Crystal record: RaPbSO6 (P312)

This crystal was built from RaPbTeO6 (P312; itself a constructed crystal) by replacing Te by S.

The geometry is from r2SCAN (our DFT code, 540 eV cutoff) under symmetry constraints. Single-point runs followed with the hybrid HSE06 (VASP). Values from PBEsol (our DFT code) follow a separate relaxation.

Computing times, on virtual CPUs of a shared AMD EPYC server
Method | k-points | One run
r2SCAN (our DFT code) | 5×5×4 | 34 s on 1 CPU
PBEsol (our DFT code) | 5×5×4 | 30 s on 1 CPU
r2SCAN+rVV10 (our DFT code) | 5×5×4 | 19 s on 1 CPU
mTASK (VASP) | 5×5×4 | not given
HISS (our DFT code) | 3×3×3 | 80 s on 1 CPU
HSE06 (VASP) | 3×3×3 | not given
One run is the wall time to compute the 9-atom cell from scratch, at fixed geometry with those k-points, plus any analysis of its bands, orbitals and charges, which differs between methods.

Spin-orbit coupling is left out of the properties listed below, though the crystal holds Pb and Ra. The formation energy's elemental references include the S8 molecule.

Band gap (eV): r2SCAN gives 1.81, HSE06 gives 2.83, PBEsol gives 1.37
Formation energy (eV/atom): r2SCAN gives −1.400, PBEsol gives −1.380
Volume per atom (Å³): r2SCAN gives 15.25, PBEsol gives 15.10
Mean static permittivity: r2SCAN gives 15.2, PBEsol gives 15.8
Bulk modulus (GPa): PBEsol gives 92

In r2SCAN the gap is indirect; the valence edge is mainly O p; the conduction edge is mainly O p, Pb s and Ra s. The hybrid HISS in our DFT code disagrees on the band gap, giving 3.59 eV.

At 0 K, r2SCAN finds no imaginary vibration at the zone centre.

The crystal is trigonal (P312). Its primitive cell in extended XYZ format, in Å:
9
Lattice="5.2335 0 0 -2.6167 4.5323 0 0 0 5.7863" pbc="T T T"
O 1.989 0.306 3.902
O 3.974 1.569 3.902
O 1.888 2.657 3.902
O 3.346 2.657 1.884
O 3.244 0.306 1.884
O 1.26 1.569 1.884
S 2.617 1.511 2.893
Pb 0 3.022 2.893
Ra 0 0 0